Relaxed point defects in HoWO4Br (P-1)

Each is one defect in a periodic cell, named by the atoms that it adds and removes. Nearby atoms may have rearranged, and its site needn't be the most stable one. Unless it was free, the lattice is the bulk crystal's, which may come from another functional.

O in place of one W atom (Br8Ho8O33W7, charge -5, atomic moments summing to 0.8 μB), loosely relaxed in r2SCAN:
56
Lattice="-6.347 -7.1408 -0.0525 -7.5229 7.2316 0.0925 3.3944 2.7327 -9.912" pbc="T T T"
Br -1.441 4.92 -9.682
O -4.138 -2.72 -9.597
Br -8.33 4.403 -9.459
O -4.721 4.733 -9.453
O -3.767 0.139 -9.348
W -9.141 1.191 -8.483
O -0.389 1.577 -8.495
O -3.274 -0.502 -8.105
O -7.506 1.352 -7.853
O -10.398 2.427 -7.95
Ho -4.931 1.015 -7.751
O -3.474 6.842 -7.78
Ho -3.091 -2.568 -7.607
O -3.595 2.504 -7.523
Ho -3.616 4.485 -7.489
Ho 1.353 1.448 -7.375
O -5.146 -3.499 -7.073
O -5.924 3.92 -7.013
O -5.892 -0.842 -6.706
O -6.64 6.609 -6.629
O -1.562 4.47 -6.423
O -8.681 4.617 -6.347
W -6.232 -2.414 -6.006
W -6.961 4.967 -6.044
O -3.791 -2.159 -5.433
O -4.218 5.209 -5.413
Br -10.533 1.423 -5.023
Br -3.411 0.758 -4.948
Br -0.111 1.87 -4.89
Br -6.681 1.667 -4.694
O -6.683 4.959 -4.252
O -6.265 -2.224 -4.205
W -3.495 -1.838 -3.674
W -4.147 5.261 -3.63
O -1.771 -1.537 -3.375
O -8.811 -1.493 -3.342
O -3.679 -3.452 -3.012
O -4.458 3.624 -3.004
O -5.219 6.48 -2.758
O -4.651 -0.913 -2.572
Ho -4.788 1.373 -2.527
Ho -11.92 1.698 -2.465
Ho -7.329 5.567 -2.188
Ho -6.93 -2.056 -2.022
O 0.01 0.508 -2.009
O -2.685 1.027 -1.963
O -9.682 1.673 -1.979
O -5.98 -4.122 -1.915
O -7.37 3.271 -1.912
O -8.37 -3.63 -1.779
O -6.806 0.469 -1.781
W -1.209 1.908 -1.386
W -8.049 1.746 -1.286
Br -9.188 -0.869 -0.4
O -6.157 5.449 -0.292
Br -1.918 -2.1 -0.203

Br in place of one O atom (Br9Ho8O31W8, charge +1), loosely relaxed in r2SCAN:
56
Lattice="-6.347 -7.1408 -0.0525 -7.5229 7.2316 0.0925 3.3944 2.7327 -9.912" pbc="T T T"
Br -1.434 4.252 -9.647
Br -8.539 4.507 -9.594
O -4.329 -2.651 -9.48
O -4.792 4.604 -9.433
W -2.03 1.903 -8.954
W -9.183 1.069 -8.635
O -3.579 2.509 -8.208
O -7.612 1.477 -7.951
O -0.568 1.684 -8.022
O -10.517 2.184 -8.047
O -3.297 6.629 -7.927
Br -2.834 -0.196 -7.716
Ho -3.1 -2.949 -7.577
Ho -3.786 4.572 -7.384
Ho -5.498 1.295 -7.31
Ho 1.41 1.166 -7.177
O -5.207 -3.709 -6.982
O -5.946 -0.907 -6.974
O -5.82 3.512 -6.897
O -6.583 6.253 -6.847
O -1.679 4.303 -6.602
O -8.635 4.264 -6.478
W -6.344 -2.471 -6.248
W -6.97 4.685 -6.102
O -3.67 -2.075 -5.529
O -4.363 5.241 -5.367
Br -3.552 1.876 -5.164
Br -10.475 1.575 -5.092
Br -6.961 1.258 -4.795
Br -0.077 1.238 -4.733
O -6.266 -2.369 -4.472
O -6.864 4.797 -4.325
W -3.596 -1.934 -3.749
W -4.208 5.318 -3.589
O -1.926 -1.582 -3.314
O -8.858 -1.462 -3.321
O -4.71 -0.656 -3.068
O -4.06 -3.459 -2.973
Ho -4.981 1.571 -2.794
O -4.618 3.771 -2.827
O -5.343 6.527 -2.844
Ho -11.926 1.599 -2.553
Ho -6.841 -1.724 -2.419
Ho -7.43 5.445 -2.25
O -2.858 1.486 -2.004
O -7.406 3.211 -1.958
O -6.841 -3.921 -1.948
O -9.776 1.482 -1.944
O -0.101 0.42 -1.791
O -6.941 0.479 -1.792
W -8.155 1.747 -1.281
W -1.253 1.724 -1.284
O -5.442 -1.628 -0.594
O -6.109 5.361 -0.424
Br -8.888 -1.923 -0.239
Br -9.415 5.031 -0.061

Br in place of one Ho atom (Br9Ho7O32W8, charge +2), loosely relaxed in r2SCAN:
56
Lattice="-6.347 -7.1408 -0.0525 -7.5229 7.2316 0.0925 3.3944 2.7327 -9.912" pbc="T T T"
O -4.22 -2.59 -9.479
Br -1.503 4.816 -9.45
O -4.859 4.527 -9.312
W -9.28 1.143 -8.62
W -2.295 1.077 -8.634
O -3.549 2.285 -8.053
O -10.509 2.409 -8.138
O -0.704 1.56 -8.036
O -2.756 -0.472 -7.898
O -7.716 1.56 -7.897
O -3.57 6.808 -7.813
Ho -3.161 -2.626 -7.56
Ho 1.366 1.279 -7.577
Ho -5.615 1.362 -7.509
Ho -3.665 4.586 -7.479
O -5.249 -3.662 -6.956
O -5.832 -0.821 -6.961
O -5.755 3.593 -6.888
O -8.554 4.405 -6.834
O -6.533 6.442 -6.821
O -1.669 4.436 -6.433
W -6.31 -2.372 -6.216
W -6.939 4.816 -6.222
O -3.626 -2.023 -5.461
O -4.263 5.286 -5.385
Br -10.741 1.626 -5.203
Br -3.632 1.437 -5.004
Br -1.25 1.315 -4.867
Br -6.474 1.371 -4.741
O -6.983 4.865 -4.451
O -6.117 -2.316 -4.439
W -3.627 -2.066 -3.675
W -4.113 5.44 -3.623
O -1.941 -1.859 -3.262
O -8.759 -1.378 -3.341
O -4.2 -3.633 -2.911
O -4.578 -0.748 -2.905
O -4.555 3.877 -2.92
O -5.351 6.645 -2.927
Br -11.735 1.665 -2.797
Ho -6.766 -1.793 -2.341
Ho -4.952 1.706 -2.315
Ho -7.372 5.36 -2.272
O -6.921 -3.983 -2.078
O -9.281 1.228 -2.032
O -2.899 1.49 -1.871
O -7.087 3.107 -1.92
O -0.37 0.201 -1.807
O -6.676 0.377 -1.597
W -1.234 1.674 -1.29
W -7.889 1.67 -1.148
O -5.565 -1.885 -0.457
O -6.142 5.376 -0.393
Br -8.895 -2.03 -0.257
Br -11.844 1.726 -0.292
Br -9.438 4.863 -0.153

Br in place of one Ho atom (Br9Ho7O32W8, charge -2), loosely relaxed in r2SCAN:
56
Lattice="-6.347 -7.1408 -0.0525 -7.5229 7.2316 0.0925 3.3944 2.7327 -9.912" pbc="T T T"
Br -1.591 4.763 -9.671
Br -1.275 -1.666 -9.478
O -4.966 4.548 -9.437
O -4.458 -2.578 -9.346
W -2.353 0.868 -8.577
W -9.253 1.104 -8.475
O -10.467 2.452 -8.162
O -3.414 2.257 -8.052
O -3.636 6.649 -8.089
O -3.494 -0.354 -7.821
O -0.787 1.153 -7.782
O -7.621 1.295 -7.808
Ho -3.134 -2.637 -7.551
Ho -3.742 4.471 -7.619
Ho 1.439 1.138 -7.362
Ho -5.413 1.119 -7.298
O -5.742 3.377 -6.97
O -5.225 -3.806 -6.869
O -6.001 -1.009 -6.921
O -6.49 6.178 -6.876
O -1.74 4.177 -6.589
O -8.555 4.251 -6.581
W -6.42 -2.573 -6.214
W -6.871 4.593 -6.158
Br -10.193 1.064 -5.574
O -4.306 5.01 -5.505
O -3.551 -2.088 -5.415
Br -3.384 1.217 -5.06
Br 0.072 1.013 -4.666
Br -6.818 1.385 -4.749
O -6.376 -2.401 -4.457
O -6.875 4.753 -4.39
W -3.328 -1.672 -3.689
W -4.086 5.192 -3.724
Br -4.69 -4.768 -3.533
O -8.763 -1.472 -3.419
O -1.667 -1.156 -3.367
O -4.384 3.601 -2.985
O -4.731 -0.729 -2.942
O -5.236 6.293 -2.938
O -3.39 -3.193 -2.813
Ho -4.925 1.499 -2.57
Ho -6.832 -1.683 -2.344
Ho -7.236 5.619 -2.223
O -9.607 1.55 -2.051
O -7.198 -3.822 -1.883
O -2.855 1.265 -1.883
O -7.395 3.399 -1.88
O -6.907 0.537 -1.834
O -0.124 0.47 -1.554
W -8.1 1.839 -1.295
W -1.305 1.73 -1.148
O -5.666 -1.639 -0.415
O -6.094 5.542 -0.26
Br -1.986 -1.927 -0.2
Br -8.993 -1.678 -0.23

Br in place of one Ho atom (Br9Ho7O32W8, charge -4), loosely relaxed in r2SCAN:
56
Lattice="-6.347 -7.1408 -0.0525 -7.5229 7.2316 0.0925 3.3944 2.7327 -9.912" pbc="T T T"
Br -1.535 4.703 -9.674
O -4.115 -2.252 -9.546
O -4.79 4.47 -9.403
Br -8.332 4.034 -9.308
W -2.267 1.124 -8.673
W -9.249 1.205 -8.528
O -0.628 1.619 -8.306
O -10.619 2.351 -8.109
O -3.476 2.322 -7.965
O -2.574 -0.459 -7.931
O -3.551 6.792 -7.893
Ho -3.018 -2.663 -7.66
O -7.678 1.352 -7.717
Ho -3.678 4.596 -7.553
Ho 1.361 1.314 -7.356
O -5.137 -3.516 -7.286
Ho -5.57 1.365 -7.222
O -5.765 -0.847 -6.992
O -5.778 3.585 -6.89
O -6.713 6.411 -6.745
O -1.649 4.685 -6.632
W -6.261 -2.423 -6.305
O -8.604 4.332 -6.315
W -6.926 4.782 -6.061
O -3.595 -2.113 -5.582
O -4.33 5.235 -5.522
Br -0.506 2.121 -5.387
Br -3.614 1.045 -5.17
Br -10.703 1.366 -5.221
Br -6.978 1.487 -4.714
O -6.113 -2.175 -4.544
O -6.796 4.9 -4.302
W -3.492 -1.821 -3.793
W -4.021 5.147 -3.734
O -8.695 -1.508 -3.434
O -1.793 -1.471 -3.387
O -4.251 3.459 -3.255
O -3.848 -3.308 -3.023
O -4.679 -0.686 -2.898
Br -5.423 -5.98 -2.758
O -5.096 6.025 -2.669
Ho -4.916 1.482 -2.584
Ho -6.74 -1.773 -2.444
O -7.149 -3.805 -2.077
Ho -7.341 5.61 -2.138
O -2.829 1.464 -1.952
O -9.53 1.603 -2.021
O -7.16 3.305 -1.936
O -6.904 0.478 -1.813
W -1.172 1.662 -1.299
W -8.006 1.841 -1.276
O -0.842 -0.113 -1.028
O -5.656 -1.782 -0.509
O -6.093 5.343 -0.281
Br -8.875 -1.807 -0.082
Br -9.534 4.541 -0.019

Br in place of one Ho atom (Br9Ho7O32W8, charge -3, atomic moments summing to 0.8 μB), loosely relaxed in r2SCAN:
56
Lattice="-6.347 -7.1408 -0.0525 -7.5229 7.2316 0.0925 3.3944 2.7327 -9.912" pbc="T T T"
Br -1.608 4.773 -9.681
Br -1.29 -1.661 -9.486
O -4.954 4.557 -9.437
O -4.483 -2.574 -9.316
W -2.356 0.86 -8.633
W -9.249 1.097 -8.473
O -3.408 2.252 -8.097
O -10.427 2.456 -8.103
O -3.59 6.629 -8.067
O -0.77 1.195 -7.934
O -3.484 -0.348 -7.808
O -7.616 1.285 -7.808
Ho -3.74 4.453 -7.616
Ho -3.129 -2.628 -7.506
Ho -5.403 1.097 -7.299
Ho 1.436 1.124 -7.287
O -5.725 3.339 -6.979
O -6.419 6.11 -6.957
O -5.181 -3.787 -6.887
O -6.009 -1.028 -6.904
O -1.728 4.139 -6.612
O -8.518 4.239 -6.601
W -6.412 -2.607 -6.216
W -6.838 4.573 -6.168
Br -10.23 1.017 -5.513
O -4.307 4.974 -5.505
O -3.469 -2.116 -5.385
Br -3.479 1.332 -5.087
Br -0.133 0.948 -5.002
Br -6.876 1.401 -4.752
O -6.376 -2.428 -4.464
O -6.848 4.762 -4.398
W -3.269 -1.611 -3.657
W -4.098 5.199 -3.722
O -8.77 -1.476 -3.417
O -1.628 -1 -3.363
Br -4.769 -4.882 -3.32
O -4.748 -0.698 -2.975
O -4.387 3.618 -2.961
O -5.241 6.291 -2.921
O -3.204 -3.021 -2.692
Ho -4.954 1.502 -2.59
Ho -6.811 -1.707 -2.381
Ho -7.257 5.65 -2.237
O -9.594 1.527 -2.039
O -2.9 1.251 -1.859
O -7.393 3.4 -1.904
O -7.293 -3.802 -1.835
O -6.91 0.527 -1.836
O -0.175 0.462 -1.497
W -8.089 1.842 -1.296
W -1.351 1.731 -1.12
O -5.677 -1.654 -0.473
O -6.096 5.55 -0.26
Br -9 -1.648 -0.22
Br -1.904 -1.96 -0.142

Br in place of one W atom (Br9Ho8O32W7, charge +1), loosely relaxed in r2SCAN:
56
Lattice="-6.347 -7.1408 -0.0525 -7.5229 7.2316 0.0925 3.3944 2.7327 -9.912" pbc="T T T"
Br -8.468 4.371 -9.643
Br -1.564 4.842 -9.636
O -4.364 -2.657 -9.54
O -4.866 4.493 -9.397
Br -1.437 0.202 -9.002
W -9.386 1.135 -8.584
O -2.721 -0.466 -8.127
O -0.829 1.389 -7.989
O -10.594 2.402 -8.049
O -3.734 6.784 -7.865
O -7.803 1.406 -7.847
Ho -3.168 -2.629 -7.619
Ho -3.676 4.548 -7.508
Ho -5.669 1.344 -7.367
O -3.669 2.296 -7.388
Ho 1.36 1.271 -7.234
O -5.268 -3.659 -6.96
O -5.713 -0.841 -6.977
O -5.937 3.598 -6.962
O -6.679 6.364 -6.879
O -8.725 4.379 -6.504
O -1.614 4.586 -6.547
W -6.268 -2.342 -6.19
W -7.041 4.776 -6.157
Br -2.934 1.736 -5.786
O -3.71 -2.013 -5.498
O -4.251 5.165 -5.443
Br -10.448 1.462 -5.111
Br -0.001 1.292 -4.68
Br -6.655 1.361 -4.698
O -6.193 -2.288 -4.398
O -6.853 4.822 -4.381
W -3.602 -1.981 -3.707
W -4.115 5.214 -3.67
O -1.912 -1.653 -3.342
O -8.774 -1.569 -3.338
O -4.045 -3.532 -2.96
O -4.496 3.606 -3.026
O -4.632 -0.696 -2.918
O -5.265 6.386 -2.863
Ho -11.817 1.48 -2.601
Ho -4.923 1.515 -2.427
Ho -6.789 -1.74 -2.299
Ho -7.394 5.408 -2.291
O -2.77 1.37 -2.121
O -9.703 1.38 -1.983
O -6.878 -3.929 -1.923
O -7.471 3.195 -1.898
O -6.884 0.45 -1.77
O -0.007 0.395 -1.823
W -1.208 1.661 -1.324
W -8.128 1.678 -1.245
O -6.252 5.392 -0.368
O -5.564 -1.681 -0.31
Br -1.972 -1.994 -0.215
Br -8.914 -1.676 -0.235

Br in place of one W atom (Br9Ho8O32W7, charge +3), loosely relaxed in r2SCAN:
56
Lattice="-6.347 -7.1408 -0.0525 -7.5229 7.2316 0.0925 3.3944 2.7327 -9.912" pbc="T T T"
Br -5.788 7.312 -9.792
O -4.245 -2.575 -9.564
O -4.782 4.306 -9.483
Br -8.415 4.543 -9.514
Br -1.456 4.453 -9.449
W -2.373 1.115 -8.677
W -9.382 1.121 -8.579
O -2.842 -0.5 -8.154
O -0.76 1.485 -8.052
O -10.667 2.323 -8.061
O -3.633 2.227 -7.935
O -7.88 1.639 -7.804
O -3.434 6.691 -7.812
Ho -5.771 1.413 -7.7
Ho -3.078 -2.646 -7.609
Ho -3.744 4.524 -7.478
Ho 1.253 1.327 -7.311
O -6.116 -0.73 -7.142
O -5.233 -3.503 -7.003
O -5.862 3.588 -6.947
O -6.539 6.406 -6.753
O -1.789 4.286 -6.462
O -8.611 4.441 -6.484
W -6.457 -2.302 -6.368
W -6.933 4.805 -6.095
O -3.394 -1.468 -5.601
O -4.378 5.23 -5.419
Br -3.129 0.158 -5.239
Br -10.988 1.884 -4.998
Br -0.699 1.017 -4.887
Br -5.788 1.286 -4.858
O -6.196 -2.133 -4.636
O -6.885 4.798 -4.299
W -4.133 5.366 -3.658
O -8.776 -1.396 -3.468
O -2.064 -1.584 -2.956
O -4.453 3.771 -2.942
O -5.275 6.57 -2.862
O -4.609 -0.61 -2.792
O -4.205 -3.121 -2.533
Ho -6.733 -1.777 -2.533
Ho -11.858 1.646 -2.335
Ho -4.962 1.748 -2.246
Ho -7.332 5.385 -2.218
O -6.717 -4.016 -2.14
Br -3.476 -1.694 -2.061
O -9.709 1.652 -2.06
O -6.989 0.439 -1.96
O -2.796 1.434 -2.044
O -7.096 3.115 -1.874
O -0.034 0.383 -1.802
W -8.094 1.715 -1.322
W -1.181 1.714 -1.347
O -5.683 -1.643 -0.529
Br -8.946 -2.05 -0.429
O -6.139 5.409 -0.355

Br in place of one W atom (Br9Ho8O32W7, charge -1), loosely relaxed in r2SCAN:
56
Lattice="-6.347 -7.1408 -0.0525 -7.5229 7.2316 0.0925 3.3944 2.7327 -9.912" pbc="T T T"
Br -1.619 4.517 -9.711
Br -8.529 4.56 -9.646
O -4.259 -2.655 -9.481
O -4.975 4.657 -9.407
W -2.333 1.049 -8.559
W -9.231 1.15 -8.602
O -3.583 2.29 -8.075
O -10.5 2.353 -8.062
O -2.875 -0.503 -7.864
O -0.734 1.441 -7.901
O -7.66 1.505 -7.881
O -3.457 6.736 -7.921
Ho -3.68 4.53 -7.57
Ho -3.068 -2.685 -7.541
Ho 1.371 1.283 -7.299
Ho -5.56 1.305 -7.203
O -5.146 -3.636 -6.964
O -5.736 3.56 -6.961
O -6.477 6.316 -6.942
O -5.928 -0.852 -6.789
O -1.656 4.288 -6.669
O -8.551 4.41 -6.508
W -6.361 -2.474 -6.204
W -6.857 4.765 -6.169
O -4.165 5.234 -5.483
O -3.613 -2.123 -5.343
Br -3.573 1.448 -5.14
Br -10.522 1.531 -5.146
Br -0.07 1.281 -4.788
Br -7.048 1.651 -4.749
O -6.431 -2.484 -4.453
O -6.65 4.966 -4.409
Br -3.285 -1.898 -3.703
W -4.161 5.386 -3.686
O -9.164 4.933 -3.503
O -8.843 -1.436 -3.275
O -4.047 -3.227 -3.008
O -4.574 3.832 -2.966
O -5.097 -0.535 -2.913
O -5.286 6.618 -2.867
Ho -5.046 1.489 -2.641
Ho -11.964 1.729 -2.643
Ho -6.712 -1.707 -2.347
Ho -7.284 5.414 -2.297
O -6.667 -4.036 -2.005
O -2.812 1.526 -2.005
O -9.847 1.762 -2.016
O -0.132 0.352 -1.857
O -7.283 3.229 -1.893
O -7.267 0.435 -1.717
W -1.207 1.699 -1.288
W -8.24 1.852 -1.261
O -5.564 -1.844 -0.383
O -6.109 5.441 -0.389
Br -1.943 -1.996 -0.271
Br -8.844 -2.178 -0.07

Br in place of one W atom (Br9Ho8O32W7, charge -3), loosely relaxed in r2SCAN:
56
Lattice="-6.347 -7.1408 -0.0525 -7.5229 7.2316 0.0925 3.3944 2.7327 -9.912" pbc="T T T"
Br -1.528 4.316 -9.693
Br -8.544 4.435 -9.68
O -4.285 -2.67 -9.53
O -4.821 4.54 -9.31
W -2.364 0.968 -8.582
W -9.19 1.092 -8.592
O -10.525 2.218 -8.078
O -2.897 -0.594 -7.954
O -3.596 2.213 -8.048
O -0.779 1.279 -7.873
O -7.672 1.674 -7.902
O -3.212 6.638 -7.856
Ho -3.198 -2.787 -7.503
Ho -3.455 4.434 -7.401
Ho 1.312 1.309 -7.264
O -5.333 -3.748 -7.228
Ho -5.614 1.298 -7.186
O -6.422 -0.661 -6.883
O -5.712 3.577 -6.884
O -6.49 6.305 -6.908
O -1.482 4.188 -6.671
O -8.596 4.422 -6.494
W -6.153 -2.323 -6.208
W -6.893 4.76 -6.161
O -4.319 -1.904 -5.99
O -4.037 5.338 -5.397
Br -3.626 1.641 -5.111
Br -10.554 2.027 -5.127
Br -0.024 1.161 -4.694
Br -7.098 1.669 -4.703
O -6.48 -2.458 -4.463
O -6.631 4.992 -4.412
W -4.087 5.469 -3.605
O -9.121 4.864 -3.164
Br -3.213 -1.608 -3.096
O -8.767 -1.451 -3.149
O -11.504 -0.361 -2.963
O -5.037 -0.41 -2.865
O -4.652 3.955 -2.864
O -4.232 -3.032 -2.726
Ho -5.096 1.646 -2.587
Ho -11.896 2.012 -2.598
Ho -6.555 -1.784 -2.401
Ho -7.221 5.297 -2.289
O -6.539 -4.176 -2.043
O -2.835 1.629 -2.048
O -9.77 1.845 -1.931
O -0.338 0.141 -1.772
O -7.061 3.081 -1.831
O -7.302 0.342 -1.678
W -1.219 1.632 -1.321
W -8.16 1.802 -1.165
O -5.536 -1.885 -0.408
O -6.033 5.377 -0.379
Br -8.816 -2.246 -0.049
Br -9.31 4.844 0.038

Br in place of one W atom (Br9Ho8O32W7, charge -5), loosely relaxed in r2SCAN:
56
Lattice="-6.347 -7.1408 -0.0525 -7.5229 7.2316 0.0925 3.3944 2.7327 -9.912" pbc="T T T"
Br -1.439 4.789 -9.708
O -4.143 -2.842 -9.648
Br -8.317 4.185 -9.48
O -4.73 4.735 -9.491
Br -1.545 0.463 -9.449
W -9.181 1.196 -8.515
O -0.675 1.623 -8.381
O -10.48 2.386 -7.967
O -4.008 -0.624 -7.928
O -7.579 1.401 -7.812
O -3.412 6.79 -7.845
Ho -3.246 -2.439 -7.613
Ho 1.253 1.561 -7.487
O -3.77 2.46 -7.531
Ho -3.713 4.438 -7.494
Ho -5.184 0.992 -7.396
O -5.299 -3.443 -7.131
O -6.019 4.011 -7.012
O -6.629 6.732 -6.752
O -6.299 -0.878 -6.478
O -8.759 4.83 -6.411
O -1.746 4.246 -6.342
W -7.034 5.125 -6.103
W -6.434 -2.524 -5.949
O -3.868 -2.228 -5.378
O -4.206 5.261 -5.411
Br -10.563 1.478 -5.06
Br -3.376 0.746 -4.982
Br -0.076 1.817 -4.869
Br -6.638 1.74 -4.737
O -6.727 5.069 -4.325
O -6.365 -2.378 -4.149
W -3.452 -1.857 -3.672
W -4.106 5.297 -3.636
O -1.726 -1.51 -3.421
O -8.782 -1.434 -3.322
O -4.432 3.655 -3.018
O -3.597 -3.441 -2.926
O -5.185 6.497 -2.766
O -4.647 -0.89 -2.656
Ho -4.752 1.404 -2.574
Ho -11.877 1.713 -2.45
Ho -7.282 5.592 -2.208
Ho -6.867 -1.967 -2.093
O 0.052 0.535 -2.057
O -2.647 1.108 -2.06
O -9.637 1.559 -1.994
O -7.363 3.255 -1.976
O -5.899 -4.088 -1.801
O -6.777 0.463 -1.845
O -8.27 -3.568 -1.657
W -1.164 1.922 -1.404
W -8.011 1.733 -1.317
O -6.088 5.426 -0.324
Br -8.949 -1.035 -0.244
Br -9.251 5.163 -0.17

Br in place of one W atom (Br9Ho8O32W7, charge +2, atomic moments summing to 0.8 μB), loosely relaxed in r2SCAN:
56
Lattice="-6.347 -7.1408 -0.0525 -7.5229 7.2316 0.0925 3.3944 2.7327 -9.912" pbc="T T T"
Br -5.832 7.427 -9.774
Br -8.493 4.519 -9.654
O -4.345 -2.681 -9.553
Br -1.502 4.437 -9.537
O -4.829 4.401 -9.443
W -2.331 1.113 -8.652
W -9.334 1.121 -8.6
O -2.845 -0.523 -8.257
O -10.614 2.317 -8.066
O -0.731 1.431 -7.967
O -7.802 1.639 -7.888
O -3.598 2.218 -7.887
O -3.38 6.691 -7.83
Ho -3.07 -2.66 -7.671
Ho -5.718 1.391 -7.515
Ho -3.707 4.524 -7.498
Ho 1.321 1.353 -7.183
O -6.076 -0.768 -7.072
O -5.148 -3.508 -6.935
O -5.816 3.605 -6.929
O -6.545 6.418 -6.717
O -1.726 4.275 -6.525
O -8.598 4.452 -6.541
W -6.407 -2.335 -6.296
W -6.931 4.803 -6.1
O -3.536 -1.484 -5.719
O -4.33 5.227 -5.423
Br -2.784 0.033 -5.335
Br -10.558 1.785 -5.048
Br -6.379 1.371 -4.77
Br -0.265 1.52 -4.751
O -6.271 -2.166 -4.551
O -6.912 4.838 -4.307
W -4.155 5.347 -3.654
O -8.814 -1.416 -3.387
O -2.096 -1.694 -3.023
O -4.493 3.745 -2.964
O -4.634 -0.635 -2.88
O -5.312 6.55 -2.879
O -4.278 -3.153 -2.608
Ho -6.78 -1.765 -2.453
Ho -11.899 1.633 -2.54
Ho -5.011 1.683 -2.369
Ho -7.367 5.384 -2.213
Br -3.517 -1.738 -2.145
O -2.842 1.418 -2.075
O -6.831 -3.966 -2.01
O -9.76 1.643 -2.018
O -7.035 0.425 -1.87
O -0.099 0.37 -1.85
O -7.18 3.126 -1.884
W -8.143 1.725 -1.29
W -1.242 1.688 -1.34
O -5.601 -1.584 -0.507
O -6.142 5.396 -0.383
Br -8.932 -1.993 -0.3

Br in place of one W atom (Br9Ho8O32W7, charge -2, atomic moments summing to 0.9 μB), loosely relaxed in r2SCAN:
56
Lattice="-6.347 -7.1408 -0.0525 -7.5229 7.2316 0.0925 3.3944 2.7327 -9.912" pbc="T T T"
Br -8.534 4.448 -9.693
Br -1.527 4.356 -9.686
O -4.274 -2.659 -9.517
O -4.82 4.545 -9.334
W -2.364 0.966 -8.566
W -9.186 1.103 -8.6
O -10.518 2.23 -8.084
O -3.578 2.232 -8.037
O -2.912 -0.585 -7.914
O -0.779 1.288 -7.867
O -7.653 1.65 -7.913
O -3.238 6.655 -7.869
Ho -3.183 -2.781 -7.485
Ho -3.451 4.456 -7.412
Ho 1.319 1.315 -7.278
O -5.32 -3.73 -7.22
Ho -5.589 1.323 -7.194
O -6.259 -0.694 -6.904
O -5.693 3.592 -6.869
O -6.49 6.32 -6.895
O -1.469 4.232 -6.632
O -8.578 4.405 -6.506
W -6.134 -2.336 -6.172
W -6.885 4.77 -6.154
O -4.25 -2.031 -5.837
O -4.06 5.329 -5.387
Br -3.614 1.573 -5.086
Br -10.53 1.944 -5.117
Br -0.022 1.215 -4.698
Br -7.06 1.604 -4.696
O -6.491 -2.379 -4.421
O -6.683 4.979 -4.391
W -4.116 5.45 -3.598
O -1.71 -2.286 -3.321
Br -3.341 -1.613 -3.302
O -8.807 -1.441 -3.128
O -4.649 3.912 -2.884
O -5.215 6.74 -2.887
O -4.22 -3.01 -2.781
O -4.967 -0.491 -2.844
Ho -5.083 1.653 -2.573
Ho -11.901 1.915 -2.603
Ho -6.638 -1.807 -2.343
Ho -7.26 5.331 -2.273
O -6.538 -4.152 -2.035
O -2.838 1.637 -2.026
O -9.764 1.804 -1.95
O -7.103 3.11 -1.851
O -0.328 0.174 -1.782
O -7.227 0.365 -1.709
W -1.217 1.656 -1.306
W -8.152 1.794 -1.187
O -5.534 -1.89 -0.395
O -6.056 5.381 -0.391
Br -8.788 -2.227 -0.077
Br -9.369 4.905 -0.039

Br in place of one W atom (Br9Ho8O32W7, charge -4, atomic moments summing to 0.9 μB), loosely relaxed in r2SCAN:
56
Lattice="-6.347 -7.1408 -0.0525 -7.5229 7.2316 0.0925 3.3944 2.7327 -9.912" pbc="T T T"
Br -1.497 4.876 -9.69
O -4.122 -2.654 -9.634
Br -8.316 4.581 -9.483
O -4.778 4.706 -9.485
W -9.171 1.206 -8.521
Br -1.951 0.745 -8.193
O -0.433 1.736 -8.232
O -10.379 2.479 -8.01
O -3.806 -0.412 -7.942
O -7.563 1.411 -7.833
O -3.5 6.837 -7.835
Ho -3.162 -2.389 -7.634
O -3.663 2.462 -7.617
Ho -3.69 4.504 -7.547
Ho 1.46 1.439 -7.371
Ho -5.242 1.1 -7.344
O -5.126 -3.494 -7.107
O -5.951 3.755 -6.987
O -6.534 6.544 -6.791
O -6.182 -0.925 -6.732
O -1.689 4.229 -6.507
O -8.679 4.693 -6.402
W -6.377 -2.54 -6.106
W -6.948 4.951 -6.115
O -4.274 5.193 -5.476
O -3.784 -2.099 -5.427
Br -10.497 1.418 -5.088
Br -3.399 0.883 -4.927
Br -0.023 1.743 -4.895
Br -6.709 1.563 -4.721
O -6.367 -2.336 -4.32
O -6.711 4.968 -4.322
W -3.456 -1.848 -3.686
W -4.203 5.258 -3.686
O -8.872 -1.474 -3.393
O -1.744 -1.471 -3.41
O -3.6 -3.469 -3.03
O -4.511 3.635 -3.028
O -5.244 6.481 -2.805
O -4.696 -0.938 -2.66
Ho -4.782 1.375 -2.526
Ho -11.921 1.708 -2.482
Ho -6.952 -2.011 -2.256
Ho -7.331 5.579 -2.206
O -5.981 -4.08 -1.975
O 0.028 0.527 -2
O -2.694 1.046 -1.96
O -9.676 1.505 -1.995
O -7.421 3.24 -1.974
O -8.352 -3.594 -1.784
O -6.813 0.443 -1.821
W -1.201 1.933 -1.421
W -8.056 1.712 -1.318
O -6.099 5.488 -0.326
Br -8.939 -1.117 -0.232
Br -9.33 5.154 -0.16
